Relaxed structures: Im-3m K(110) on Pm-3m Ba3SnO(110)

2 cells of K(110) on 1 of Ba3SnO(110), with [001] along [001]; the film is strained by +2.5% and +2.5% in the plane and −1.4% along its normal. The learned potential PET-MAD placed the film on the substrate, for up to three pairs of terminations. DFT then relaxed up to 6 Å on each side of the interface, with the rest of the substrate held and the rest of the film rigid, and the same atoms of each slab alone.

The strained slab of Im-3m K(110) alone (K8), relaxed in r2SCAN+rVV10:
8
Lattice="5.4378 0 0 0 7.6901 0 0 0 25.6" pbc="T T F"
K 0.019 0.242 7.288
K 2.75 4.092 7.292
K 0.022 3.718 10.954
K 2.761 7.569 10.953
K 2.731 3.68 14.622
K 0.012 7.525 14.622
K 0.014 3.678 18.312
K 2.732 7.524 18.312
